Relaxed structures from a DFT study of interstitial H near the interface of SiO2 on Si0.75Ge0.25(001) strained to Si

They can include metastable forms and reference structures, such as a clean host or a free molecule. Learned potentials proposed many of the starting structures, and made any amorphous part.

A periodic cell (Ge20H7O69Si113, charge +1), relaxed in r2SCAN:
209
Lattice="10.8886 0 0 0 10.8886 0 0.5327 0.1803 30.2467" pbc="T T T"
O 2.844 8.194 0.144
O 8.356 2.686 0.237
Si 9.163 8.764 0.479
Si 4.434 4.07 0.603
Si 1.694 7.099 0.574
Si 3.931 9.339 0.631
Si 1.25 1.276 0.687
Si 7.318 1.508 0.712
Si 9.444 3.79 0.817
Si 7.278 7.328 0.762
Si 2.843 5.391 1.857
Si 8.28 5.52 1.932
Si 2.807 0.054 1.955
Si 0.147 8.217 1.992
Si 5.512 8.221 1.992
Si 5.72 2.716 2.055
Si 8.342 10.774 2.087
Si 0.04 2.617 2.166
Si 4.213 1.395 3.308
Si 1.503 4.065 3.306
Si 4.175 6.77 3.285
Si 9.675 6.822 3.32
Si 6.997 4.143 3.383
Si 6.866 9.54 3.395
Si 1.477 9.578 3.36
Si 9.602 1.268 3.491
Si 2.877 2.759 4.713
Ge 0.136 5.42 4.731
Ge 5.533 5.444 4.75
Si 2.858 8.167 4.686
Si 8.299 8.179 4.718
Ge 5.516 0.034 4.785
Si 8.3 2.757 4.787
Ge 0.12 10.838 4.855
Ge 1.51 6.832 6.133
Ge 6.947 6.831 6.148
Si 4.168 9.499 6.138
Ge 1.523 1.402 6.157
Ge 6.928 1.412 6.178
Si 4.19 4.078 6.154
Si 9.667 4.066 6.164
Si 9.607 9.481 6.187
Si 2.861 5.446 7.545
Si 8.306 5.425 7.527
Si 5.547 8.19 7.536
Si 10.996 8.158 7.546
Si 2.851 10.875 7.535
Si 11.018 2.737 7.562
Si 5.543 2.762 7.563
Si 8.289 10.886 7.555
Si 4.183 1.383 8.878
Si 9.637 1.377 8.915
Si 1.513 4.073 8.902
Si 6.95 4.085 8.905
Si 4.2 6.831 8.909
Si 9.645 6.792 8.889
Si 1.481 9.516 8.889
Si 6.913 9.536 8.901
Si 8.289 8.162 10.232
Si 2.879 2.741 10.284
Si 8.299 2.747 10.303
Ge 5.57 5.442 10.299
Ge 11.003 5.41 10.283
Si 2.849 8.202 10.285
Ge 5.523 10.913 10.281
Ge 10.996 10.866 10.3
Si 9.594 9.477 11.649
Ge 1.529 1.374 11.689
Ge 6.888 1.421 11.712
Si 4.217 4.071 11.701
Si 9.654 4.067 11.712
Ge 1.513 6.796 11.684
Ge 6.971 6.835 11.707
Si 4.162 9.57 11.691
Si 10.933 8.109 13.016
Si 5.552 8.24 13.011
Si 8.221 10.826 12.993
Si 11.036 2.722 13.061
Si 2.909 5.435 13.08
Si 8.331 5.434 13.108
Si 2.855 10.908 13.146
Si 5.535 2.788 13.174
Si 9.599 1.293 14.258
Si 1.416 9.435 14.324
Si 1.552 4.061 14.419
Si 4.264 6.889 14.383
Si 6.878 9.533 14.438
Si 6.973 4.141 14.516
Si 9.644 6.806 14.507
Si 4.181 1.424 14.569
Si 10.894 10.759 15.595
Si 8.372 2.657 15.712
Si 2.802 8.164 15.709
Ge 11.088 5.418 15.827
Si 8.271 8.227 15.813
Ge 5.767 5.749 15.856
Ge 5.576 10.923 15.914
Si 3.024 2.978 15.957
O 1.07 0.908 16.287
Si 10.074 3.624 16.992
Si 4.205 4.609 17.097
Si 1.811 6.583 17.135
Si 3.951 9.62 17.101
Si 9.418 9.765 17.109
Si 7.294 1.168 17.164
Si 0.807 2.01 17.449
O 2.316 2.628 17.453
Ge 6.937 7.193 17.508
O 3.023 5.613 17.657
O 8.364 10.911 17.656
H 3.016 10.549 17.796
O 5.015 3.986 18.361
H 9.643 3.995 18.351
O 1.104 7.23 18.447
O 9.992 8.977 18.427
O 6.797 2.019 18.461
Si 5.336 8.581 18.622
O 11.191 1.201 18.755
Si 6.319 3.419 19.121
O 7.547 4.487 19.143
O 9.592 6.428 19.19
Si 10.632 7.685 19.183
Si 8.011 6.038 19.381
O 5.925 9.88 19.455
O 4.759 7.546 19.764
Si 10.92 1.252 20.348
O 5.851 3.133 20.623
O 9.331 1.199 20.717
O 11.039 8.153 20.674
O 0.674 2.63 20.857
O 4.644 0.817 21.024
O 7.738 6.348 20.961
Si 5.635 10.434 20.959
O 0.704 10.797 20.971
O 3.257 3.007 21.231
Si 4.56 7.69 21.373
Si 4.709 2.373 21.473
O 1.577 4.996 21.619
Si 10.938 9.462 21.622
O 7.039 10.913 21.571
O 3.032 7.294 21.719
Si 8.593 0.277 21.842
Si 1.773 3.375 21.77
O 4.931 9.219 21.779
O 9.357 9.738 21.877
O 5.516 6.69 22.2
Si 7.014 6.13 22.401
Si 2.321 6.097 22.542
O 6.997 4.572 22.864
O 5.197 2.562 23.009
O 0.798 9.19 23.018
O 8.729 0.997 23.275
O 1.499 2.841 23.268
O 3.468 5.265 23.328
O 7.711 6.992 23.583
O 1.342 6.713 23.665
Si 6.205 3.531 23.832
H 1.963 3.235 24.013
Si 0.669 8.085 24.186
O 10.021 7.777 24.485
Si 8.075 1.228 24.724
O 7.197 2.587 24.69
O 5.35 4.415 24.891
Si 3.917 5.146 24.864
Si 8.584 7.242 24.918
O 7.168 10.819 25.137
O 2.76 4.215 25.525
O 1.358 8.631 25.526
O 4.008 6.599 25.553
O 8.729 5.838 25.731
O 9.301 1.444 25.759
O 7.946 8.379 25.891
O 5.423 8.837 25.942
Si 6.869 9.565 26.128
H 2.792 10.635 26.122
O 0.752 2.713 26.334
Si 4.521 7.677 26.646
Si 2.124 9.456 26.682
Si 10.156 2.268 26.841
Si 2.029 3.578 26.811
O 9.364 3.641 27.202
Si 8.973 5.218 27.202
O 3.242 8.429 27.303
O 3.099 2.623 27.557
O 5.289 4.143 27.64
O 6.918 10.178 27.637
O 1.619 4.786 27.795
O 5.377 6.832 27.753
O 1.062 9.955 27.809
O 10.188 6.057 27.914
O 5.351 1.438 27.95
O 7.601 5.38 28.042
O 10.381 1.259 28.097
Si 4.553 2.815 28.223
Si 6.016 5.446 28.3
Si 6.153 0.237 28.692
Si 0.587 5.55 28.764
Si 10.984 10.809 28.787
O 9.788 9.867 29.355
O 1.443 6.723 29.492
H 7.521 7.289 29.576
O 5.127 10.213 29.556
O 7.23 0.961 29.655
O 4.406 3.099 29.822
O 10.921 4.493 29.849
H 2.311 2.383 29.93
O 5.766 5.342 29.916
O 0.907 0.33 30.128
H 10.193 7.603 30.201

A periodic cell (Ge20H7O69Si113, charge +1), relaxed in r2SCAN:
209
Lattice="10.8886 0 0 0 10.8886 0 0.5327 0.1803 30.2467" pbc="T T T"
O 2.817 8.121 0.11
O 8.287 2.699 0.19
O 8.577 8.47 0.322
Si 4.305 4.094 0.64
Si 1.656 7.054 0.6
Si 7.395 7.303 0.602
Si 3.925 9.244 0.609
Si 0.985 0.89 0.654
Si 7.216 1.57 0.739
Si 9.429 3.746 0.765
Si 9.608 9.499 1.073
Si 2.8 5.407 1.88
Si 8.315 5.504 1.892
Si 5.602 8.171 1.902
Si 2.73 10.79 1.931
Si 5.626 2.743 2.012
Si 10.918 2.533 2.072
Si 0.242 8.139 2.141
Si 8.268 0.089 2.217
Si 4.143 1.359 3.255
Si 1.486 4.002 3.273
Si 6.983 4.134 3.347
Si 4.224 6.768 3.266
Si 9.659 6.764 3.368
Si 6.86 9.511 3.389
Si 1.544 9.505 3.493
Si 9.642 1.344 3.591
Si 2.86 2.721 4.691
Ge 0.117 5.351 4.725
Ge 5.545 5.423 4.731
Si 2.944 8.131 4.739
Si 8.293 8.164 4.716
Ge 5.472 10.878 4.734
Si 8.302 2.802 4.799
Ge 0.127 10.818 4.877
Ge 6.911 1.388 6.13
Si 4.188 4.05 6.131
Ge 1.527 6.778 6.115
Ge 6.942 6.819 6.15
Ge 1.527 1.387 6.177
Si 9.655 4.067 6.212
Si 4.192 9.493 6.186
Si 9.605 9.457 6.197
Si 5.548 2.737 7.531
Si 2.869 5.412 7.534
Si 8.306 5.437 7.545
Si 11.011 8.127 7.521
Si 8.278 10.876 7.53
Si 11.014 2.718 7.571
Si 5.569 8.18 7.554
Si 2.857 10.865 7.551
Si 4.195 1.376 8.881
Si 9.629 1.356 8.911
Si 1.517 4.056 8.906
Si 6.946 4.068 8.894
Si 4.202 6.812 8.905
Si 9.659 6.792 8.897
Si 1.481 9.495 8.884
Si 6.931 9.529 8.911
Si 8.31 8.164 10.237
Si 2.889 2.732 10.281
Si 8.3 2.738 10.291
Ge 5.573 5.426 10.289
Ge 11.011 5.399 10.28
Si 2.855 8.187 10.276
Ge 10.995 10.847 10.289
Ge 5.532 10.905 10.278
Ge 1.534 1.362 11.679
Ge 6.896 1.415 11.71
Si 4.223 4.065 11.703
Si 9.658 4.058 11.706
Ge 1.519 6.789 11.683
Ge 6.979 6.825 11.696
Si 9.605 9.473 11.661
Si 4.169 9.559 11.685
Si 11.045 2.716 13.05
Si 10.946 8.103 13.018
Si 5.564 8.234 13.001
Si 8.231 10.827 12.993
Si 2.919 5.433 13.077
Si 8.34 5.43 13.1
Si 2.863 10.9 13.137
Si 5.544 2.784 13.169
Si 9.612 1.292 14.256
Si 1.427 9.431 14.324
Si 1.56 4.058 14.414
Si 4.276 6.888 14.379
Si 6.886 9.532 14.433
Si 6.983 4.14 14.513
Si 9.652 6.801 14.505
Si 4.19 1.421 14.562
Si 10.906 10.759 15.591
Si 8.385 2.659 15.707
Si 2.818 8.164 15.707
Ge 11.099 5.416 15.824
Si 8.283 8.23 15.807
Si 3.036 2.978 15.949
Ge 5.779 5.75 15.853
Ge 5.588 10.927 15.909
O 1.083 0.904 16.29
Si 10.086 3.624 16.991
Si 4.218 4.608 17.092
Si 1.826 6.583 17.129
Si 3.96 9.628 17.097
Si 9.429 9.769 17.103
Si 7.308 1.174 17.16
Si 0.822 2.013 17.445
O 2.33 2.63 17.449
Ge 6.945 7.206 17.504
O 3.035 5.61 17.657
O 8.376 10.914 17.657
H 3.024 10.556 17.79
O 5.029 3.989 18.36
H 9.654 3.991 18.351
O 1.121 7.233 18.444
O 10.008 8.986 18.425
O 6.822 2.031 18.462
Si 5.349 8.601 18.618
O 11.216 1.21 18.761
Si 6.34 3.433 19.116
O 7.563 4.507 19.149
O 9.609 6.438 19.191
Si 10.649 7.693 19.176
Si 8.025 6.06 19.375
O 5.938 9.9 19.46
O 4.769 7.57 19.766
Si 10.943 1.264 20.35
O 5.88 3.151 20.624
O 9.354 1.213 20.724
O 11.059 8.163 20.67
O 0.699 2.643 20.865
O 4.665 0.843 21.039
O 7.757 6.385 20.96
Si 5.65 10.456 20.961
O 0.723 10.81 20.983
O 3.285 3.04 21.233
Si 4.572 7.715 21.372
Si 4.737 2.402 21.475
O 1.585 5.011 21.649
Si 10.952 9.47 21.617
O 7.056 10.931 21.58
O 3.048 7.31 21.727
Si 8.614 0.287 21.84
Si 1.798 3.389 21.775
O 4.94 9.245 21.784
O 9.372 9.746 21.875
O 5.531 6.72 22.203
Si 7.035 6.175 22.398
Si 2.349 6.111 22.556
O 7.03 4.618 22.869
O 5.228 2.601 23.012
O 0.802 9.193 23.022
O 8.761 1 23.281
O 1.537 2.836 23.27
O 3.505 5.269 23.322
O 7.716 7.05 23.587
O 1.401 6.737 23.705
Si 6.241 3.57 23.828
H 2.008 3.229 24.011
Si 0.687 8.098 24.196
O 10.049 7.751 24.502
Si 8.086 1.249 24.714
O 7.246 2.628 24.677
O 5.393 4.441 24.905
Si 3.954 5.16 24.857
Si 8.584 7.291 24.925
O 7.146 10.865 25.119
O 2.803 4.232 25.528
O 4.03 6.619 25.533
O 1.332 8.694 25.547
O 9.299 1.428 25.786
O 8.663 5.897 25.763
O 7.994 8.467 25.888
O 5.459 8.829 25.926
H 2.919 10.627 25.985
Si 6.871 9.613 26.117
O 0.715 2.817 26.231
Si 4.551 7.678 26.633
Si 2.221 9.506 26.617
Si 10.157 2.342 26.793
Si 1.99 3.644 26.78
O 9.331 3.677 27.163
Si 8.897 5.239 27.216
O 3.278 8.454 27.274
O 2.97 2.636 27.582
O 6.873 10.254 27.616
O 5.154 4.135 27.692
O 1.554 4.882 27.722
O 5.361 6.824 27.759
O 1.27 10.126 27.803
O 7.512 5.298 28.037
O 10.078 6.078 27.984
O 10.496 1.388 28.087
O 5.248 1.472 28.094
Si 4.399 2.83 28.305
Si 5.937 5.417 28.325
H 9.687 9.875 28.318
Si 10.843 10.75 28.479
Si 6.099 0.242 28.731
Si 0.52 5.555 28.761
O 1.302 6.739 29.548
H 7.511 7.181 29.476
O 5.085 10.157 29.534
H 1.938 1.56 29.575
O 7.219 0.884 29.706
O 10.92 4.404 29.781
O 4.133 3.16 29.881
O 5.694 5.324 29.936
O 11.129 10.752 30.196

A periodic cell (Ge20H7O69Si113, net moment 1 μB), relaxed in r2SCAN:
209
Lattice="10.8886 0 0 0 10.8886 0 0.5327 0.1803 30.2467" pbc="T T T"
O 2.802 8.216 0.137
O 8.316 2.72 0.254
Si 7.878 7.272 0.424
Si 4.415 4.136 0.61
Si 1.646 7.119 0.58
Si 3.931 9.317 0.629
Si 1.32 1.335 0.719
Si 7.239 1.582 0.773
Si 9.415 3.805 0.843
Si 9.2 9.202 0.751
Si 2.8 5.424 1.825
Si 2.833 0.055 1.981
Si 8.278 5.531 1.995
Si 0.106 8.232 1.969
Si 5.476 8.206 2.034
Si 5.664 2.787 2.05
Si 8.276 10.878 2.108
Si 10.918 2.619 2.174
Si 4.217 1.412 3.332
Si 1.495 4.077 3.307
Si 4.132 6.778 3.302
Si 6.953 4.173 3.415
Si 9.691 6.823 3.362
Si 6.855 9.529 3.391
Si 1.469 9.571 3.354
Si 9.593 1.305 3.529
Si 2.865 2.767 4.712
Ge 0.13 5.421 4.748
Si 2.826 8.183 4.695
Si 8.292 8.187 4.713
Si 8.287 2.78 4.788
Ge 5.491 5.461 4.766
Ge 0.106 10.837 4.842
Ge 5.509 10.905 4.782
Ge 6.926 6.849 6.147
Si 4.145 9.509 6.145
Ge 1.505 1.406 6.152
Ge 6.913 1.418 6.179
Si 4.163 4.084 6.173
Si 9.65 4.077 6.178
Ge 1.495 6.84 6.155
Si 9.592 9.489 6.194
Si 8.286 5.44 7.524
Si 5.53 8.203 7.535
Si 10.972 8.164 7.549
Si 2.831 10.884 7.534
Si 10.999 2.737 7.558
Si 5.527 2.762 7.557
Si 2.843 5.455 7.553
Si 8.276 10.897 7.55
Si 4.166 1.388 8.88
Si 9.624 1.379 8.919
Si 1.492 4.076 8.903
Si 6.933 4.089 8.902
Si 4.188 6.838 8.914
Si 9.623 6.8 8.895
Si 1.462 9.522 8.89
Si 6.899 9.545 8.901
Si 8.272 8.171 10.232
Si 2.862 2.746 10.279
Si 8.283 2.753 10.296
Ge 5.556 5.445 10.294
Ge 10.981 5.411 10.279
Si 2.833 8.207 10.279
Ge 5.506 10.917 10.277
Ge 10.98 10.868 10.299
Ge 1.515 1.377 11.688
Ge 6.875 1.423 11.707
Si 4.202 4.075 11.699
Si 9.637 4.069 11.712
Ge 1.496 6.799 11.676
Ge 6.956 6.837 11.706
Si 9.579 9.481 11.651
Si 4.147 9.573 11.689
Si 10.919 8.109 13.011
Si 5.537 8.242 13.005
Si 8.207 10.831 12.992
Si 11.02 2.724 13.056
Si 2.893 5.438 13.072
Si 8.316 5.437 13.104
Si 2.841 10.91 13.141
Si 5.521 2.788 13.166
Si 9.588 1.293 14.259
Si 1.401 9.435 14.319
Si 1.537 4.063 14.413
Si 4.249 6.891 14.377
Si 6.863 9.534 14.433
Si 6.96 4.139 14.511
Si 9.631 6.804 14.504
Si 4.169 1.425 14.564
Si 10.881 10.756 15.592
Si 8.357 2.656 15.712
Si 2.787 8.164 15.703
Ge 11.073 5.414 15.825
Ge 5.753 5.745 15.846
Si 8.258 8.226 15.807
Si 3.011 2.98 15.946
Ge 5.563 10.923 15.91
O 1.062 0.895 16.296
Si 10.063 3.618 16.992
Si 4.192 4.608 17.086
Si 1.799 6.58 17.125
Si 3.939 9.617 17.096
Si 9.404 9.762 17.104
Si 7.281 1.165 17.161
Si 0.801 2.007 17.447
O 2.307 2.628 17.448
Ge 6.924 7.185 17.497
O 3.011 5.611 17.654
O 8.353 10.91 17.659
H 3.01 10.541 17.806
O 4.998 3.981 18.354
H 9.638 3.983 18.355
O 1.093 7.226 18.441
O 9.978 8.974 18.427
O 6.783 2.012 18.464
Si 5.325 8.569 18.606
O 11.205 1.204 18.766
Si 6.302 3.415 19.114
O 7.531 4.482 19.142
O 9.579 6.42 19.179
Si 10.618 7.677 19.172
Si 7.997 6.034 19.372
O 5.924 9.86 19.45
O 4.742 7.536 19.751
Si 10.92 1.23 20.353
O 5.831 3.134 20.618
O 9.328 1.169 20.704
O 11.024 8.132 20.67
O 0.668 2.597 20.901
O 4.651 0.801 21.017
O 7.737 6.34 20.959
Si 5.633 10.413 20.951
O 0.7 10.77 20.973
O 3.251 2.966 21.273
Si 4.55 7.674 21.359
Si 4.716 2.352 21.481
O 1.584 4.969 21.616
Si 10.93 9.436 21.622
O 7.036 10.885 21.569
O 3.025 7.273 21.712
Si 8.59 0.257 21.836
Si 1.769 3.351 21.802
O 4.92 9.203 21.771
O 9.352 9.719 21.884
O 5.507 6.672 22.181
Si 7.008 6.126 22.397
Si 2.325 6.072 22.539
O 6.995 4.571 22.869
O 5.234 2.527 23.008
O 0.791 9.157 23.016
O 8.728 0.996 23.257
O 1.488 2.852 23.31
O 3.474 5.246 23.329
O 7.687 7.005 23.578
O 1.337 6.679 23.655
Si 6.219 3.515 23.838
H 1.921 3.281 24.055
Si 0.664 8.047 24.182
O 10.017 7.728 24.473
Si 8.115 1.233 24.723
O 7.23 2.59 24.693
O 5.339 4.375 24.892
Si 3.931 5.153 24.867
Si 8.569 7.228 24.915
O 7.218 10.829 25.163
O 4.084 6.622 25.508
O 1.361 8.587 25.516
O 2.747 4.291 25.566
O 9.377 1.451 25.711
O 8.671 5.81 25.707
O 7.973 8.381 25.895
O 5.461 8.865 25.951
H 2.848 10.577 26.016
Si 6.911 9.578 26.156
O 0.782 2.761 26.384
Si 4.571 7.682 26.633
Si 2.164 9.435 26.633
Si 10.181 2.272 26.84
Si 2.079 3.598 26.863
O 9.322 3.609 27.176
Si 8.993 5.2 27.173
O 3.27 8.41 27.273
O 3.189 2.627 27.518
O 5.394 4.149 27.639
O 10.301 5.992 27.743
O 5.429 6.834 27.727
O 1.119 9.995 27.738
O 6.963 10.182 27.666
O 1.719 4.744 27.933
O 5.408 1.44 27.964
O 10.392 1.245 28.078
O 7.677 5.435 28.089
Si 4.63 2.832 28.221
Si 6.08 5.468 28.32
Si 6.18 0.231 28.728
Si 0.596 5.552 28.768
Si 11.089 10.837 28.766
O 9.977 9.861 29.425
O 1.372 6.777 29.486
O 5.128 10.194 29.548
O 7.232 0.943 29.717
H 9.477 6.951 29.745
O 4.457 3.142 29.804
O 10.833 4.543 29.841
H 7.264 7.645 29.752
O 5.788 5.389 29.922
O 1.085 0.42 30.026
H 2.394 2.534 30.061

A periodic cell (Ge20H7O69Si113, charge -1), relaxed in r2SCAN:
209
Lattice="10.8886 0 0 0 10.8886 0 0.5327 0.1803 30.2467" pbc="T T T"
O 2.813 8.218 0.147
O 8.326 2.709 0.245
Si 7.766 7.286 0.541
Si 4.418 4.134 0.639
Si 1.667 7.117 0.59
Si 1.321 1.323 0.738
Si 3.962 9.303 0.665
Si 7.247 1.579 0.78
Si 9.433 3.786 0.844
Si 9.172 9.175 0.782
Si 2.821 5.436 1.847
Si 5.623 8.119 1.856
Si 2.841 0.044 1.974
Si 8.3 5.502 1.976
Si 0.103 8.216 1.964
Si 5.679 2.784 2.066
Si 8.275 10.88 2.121
Si 10.917 2.604 2.183
Si 4.204 6.829 3.243
Si 4.219 1.402 3.332
Si 1.503 4.073 3.303
Si 9.689 6.806 3.346
Si 1.476 9.556 3.346
Si 6.984 4.164 3.424
Si 6.816 9.506 3.352
Si 9.593 1.297 3.541
Si 2.874 2.765 4.705
Ge 0.138 5.42 4.742
Ge 5.5 5.47 4.735
Si 2.861 8.168 4.663
Si 8.284 8.187 4.679
Si 8.296 2.768 4.803
Ge 0.113 10.821 4.835
Ge 5.523 10.887 4.767
Ge 1.509 1.401 6.142
Ge 1.517 6.843 6.135
Ge 6.935 6.847 6.13
Si 4.148 9.506 6.132
Ge 6.912 1.403 6.173
Si 4.176 4.092 6.154
Si 9.66 4.077 6.177
Si 9.59 9.475 6.176
Si 5.533 2.762 7.542
Si 8.292 5.442 7.515
Si 2.851 5.454 7.54
Si 5.535 8.198 7.52
Si 10.98 8.157 7.529
Si 2.836 10.879 7.522
Si 8.28 10.887 7.539
Si 11.005 2.732 7.552
Si 4.172 1.386 8.867
Si 9.628 1.371 8.908
Si 1.502 4.072 8.893
Si 6.939 4.086 8.89
Si 4.196 6.834 8.903
Si 9.633 6.798 8.883
Si 1.466 9.517 8.877
Si 6.905 9.537 8.891
Si 8.281 8.167 10.222
Si 2.87 2.742 10.269
Si 8.289 2.748 10.285
Ge 5.562 5.44 10.285
Ge 10.989 5.406 10.267
Si 2.839 8.204 10.267
Ge 5.512 10.913 10.264
Ge 10.985 10.861 10.29
Si 9.585 9.476 11.644
Ge 1.52 1.373 11.677
Ge 6.88 1.418 11.697
Si 4.208 4.071 11.691
Si 9.643 4.065 11.701
Ge 1.502 6.795 11.667
Ge 6.962 6.833 11.695
Si 4.152 9.57 11.678
Si 11.026 2.72 13.046
Si 10.925 8.105 13.005
Si 5.542 8.239 12.995
Si 8.213 10.827 12.985
Si 2.899 5.434 13.064
Si 8.322 5.432 13.095
Si 2.846 10.906 13.132
Si 5.525 2.784 13.159
Si 9.595 1.29 14.252
Si 1.406 9.432 14.314
Si 1.542 4.059 14.406
Si 4.255 6.888 14.369
Si 6.867 9.53 14.426
Si 6.965 4.135 14.502
Si 9.635 6.801 14.497
Si 4.172 1.42 14.559
Si 10.885 10.752 15.587
Si 8.361 2.652 15.704
Si 2.792 8.16 15.698
Ge 11.078 5.411 15.817
Ge 5.757 5.741 15.84
Si 8.259 8.22 15.802
Si 3.014 2.975 15.941
Ge 5.567 10.919 15.906
O 1.062 0.884 16.307
Si 10.066 3.616 16.984
Si 4.196 4.603 17.08
Si 1.804 6.575 17.118
Si 3.945 9.611 17.093
Si 9.405 9.757 17.095
Si 7.287 1.162 17.154
Si 0.802 2.007 17.445
O 2.309 2.626 17.445
Ge 6.926 7.181 17.497
O 3.016 5.606 17.652
O 8.357 10.906 17.656
H 3.017 10.532 17.808
H 9.64 3.981 18.347
O 5.004 3.979 18.351
O 1.097 7.22 18.437
O 9.982 8.971 18.421
O 6.792 2.011 18.46
Si 5.327 8.564 18.608
O 11.204 1.216 18.772
Si 6.307 3.412 19.11
O 7.535 4.48 19.148
O 9.582 6.419 19.183
Si 10.623 7.675 19.166
Si 7.999 6.034 19.376
O 5.925 9.856 19.454
O 4.744 7.534 19.758
Si 10.921 1.237 20.359
O 5.836 3.126 20.613
O 9.33 1.177 20.716
O 11.033 8.135 20.662
O 0.67 2.601 20.911
O 4.652 0.798 21.02
O 7.744 6.338 20.965
Si 5.635 10.411 20.953
O 0.7 10.774 20.971
O 3.256 2.968 21.262
Si 4.556 7.671 21.367
Si 4.719 2.352 21.479
O 1.591 4.969 21.628
Si 10.932 9.436 21.617
O 7.038 10.887 21.568
O 3.032 7.271 21.724
Si 8.592 0.255 21.843
Si 1.778 3.351 21.808
O 4.925 9.201 21.776
O 9.353 9.715 21.871
O 5.515 6.671 22.186
Si 7.017 6.123 22.406
Si 2.328 6.074 22.555
O 7 4.564 22.866
O 5.23 2.532 23.005
O 0.792 9.159 23.011
O 8.73 0.978 23.269
O 1.51 2.841 23.313
O 3.472 5.249 23.347
O 7.697 6.995 23.588
O 1.327 6.685 23.655
Si 6.221 3.513 23.84
H 1.945 3.26 24.065
Si 0.662 8.058 24.187
O 10.012 7.754 24.477
Si 8.107 1.219 24.735
O 7.228 2.579 24.686
O 5.349 4.379 24.89
Si 3.928 5.137 24.888
Si 8.573 7.232 24.933
O 7.201 10.818 25.159
O 4.063 6.602 25.536
O 1.373 8.602 25.508
O 2.757 4.236 25.56
O 9.362 1.439 25.725
O 8.698 5.816 25.719
O 7.961 8.382 25.902
O 5.446 8.851 25.952
H 2.839 10.587 26.059
Si 6.891 9.574 26.169
O 0.781 2.72 26.379
Si 4.558 7.674 26.653
Si 2.151 9.437 26.658
Si 10.179 2.254 26.856
Si 2.058 3.584 26.87
O 9.345 3.61 27.172
Si 8.989 5.196 27.195
O 3.256 8.405 27.284
O 3.152 2.624 27.565
O 5.327 4.163 27.645
O 5.423 6.837 27.742
O 1.084 9.973 27.745
O 6.936 10.194 27.666
O 10.252 6.014 27.812
O 1.664 4.773 27.869
O 5.397 1.455 27.968
O 10.373 1.223 28.088
O 7.639 5.378 28.057
Si 4.603 2.833 28.25
Si 6.055 5.459 28.333
Si 6.158 0.239 28.746
Si 0.582 5.556 28.794
Si 11.07 10.818 28.794
O 1.423 6.749 29.486
H 7.541 7.481 29.513
O 9.965 9.841 29.454
O 5.1 10.214 29.553
O 7.224 0.948 29.721
O 4.459 3.135 29.833
O 10.881 4.482 29.837
O 5.786 5.377 29.931
O 1.095 0.418 30.02
H 2.386 2.538 30.091
H 9.661 6.989 30.138
